Sb2As2TeSe5 (Cm)

Sb2As2TeSe5 was derived from SbAsTe3 (C2/m; itself a constructed crystal) by replacing 83.3% of the Te by Se in an ordered pattern.

Method
r2SCAN+D3(BJ): meta-GGA DFT (our DFT code), gave the structure
HSE06+D3(BJ): hybrid DFT (VASP), at the r2SCAN+D3(BJ) geometry
rVV10: plane-wave DFT (our DFT code), relaxed for itself

Computing times, on virtual CPUs of a shared Intel Xeon server
Method | k-points | One run
r2SCAN+D3(BJ) (our DFT code) | 8×8×3 | 3.1 min on 2 CPUs
rVV10 (our DFT code) | 8×8×3 | 4.4 min on 1 CPU
mTASK (VASP) | 8×8×3 | not given
HSE06+D3(BJ) (VASP) | 5×5×2 | not given
One run is the wall time to compute the 10-atom cell from scratch, at fixed geometry with those k-points, plus any analysis of its bands, orbitals and charges, which differs between methods.

Spin-orbit coupling is left out of the properties listed below, though the crystal holds Sb and Te.

Properties
Property | Method and value
Band gap (eV) | r2SCAN+D3(BJ) gives 0.35, HSE06+D3(BJ) gives 0.62, rVV10 gives 0.24
Formation energy (eV/atom) | r2SCAN+D3(BJ) gives −0.143, rVV10 gives −0.134
Volume per atom (Å³) | r2SCAN+D3(BJ) gives 26.99, rVV10 gives 28.08
Harmonic-mean electron mass (m_e) | r2SCAN+D3(BJ) gives 0.156
Harmonic-mean hole mass (m_e) | r2SCAN+D3(BJ) gives 0.25

In r2SCAN+D3(BJ) the conduction edge is mainly As p and Se p.

Stability
At 0 K, r2SCAN+D3(BJ) finds no imaginary vibration at the zone centre. Its r2SCAN+D3(BJ) energy of mixing from SbAsTe3 and SbAsSe3 in the C2/m structure is +9 meV/atom.

Structure
The crystal is monoclinic (Cm). Its primitive cell in extended XYZ format, in Å:
10
Lattice="6.9913 -1.9583 0.1946 6.9913 1.9583 0.1946 -1.4809 0 9.8161" pbc="T T T"
As 4.468 0 5.589
As 8.033 0 4.635
Sb 2.48 0 1.437
Sb 9.943 0 8.719
Se 0.011 0 3.125
Se 12.428 0 7.156
Se 2.209 0 6.427
Se 10.264 0 3.667
Se 7.322 0 9.585
Te 5.35 0 0.687

As has 5 Se at 2.41 to 3.12 Å.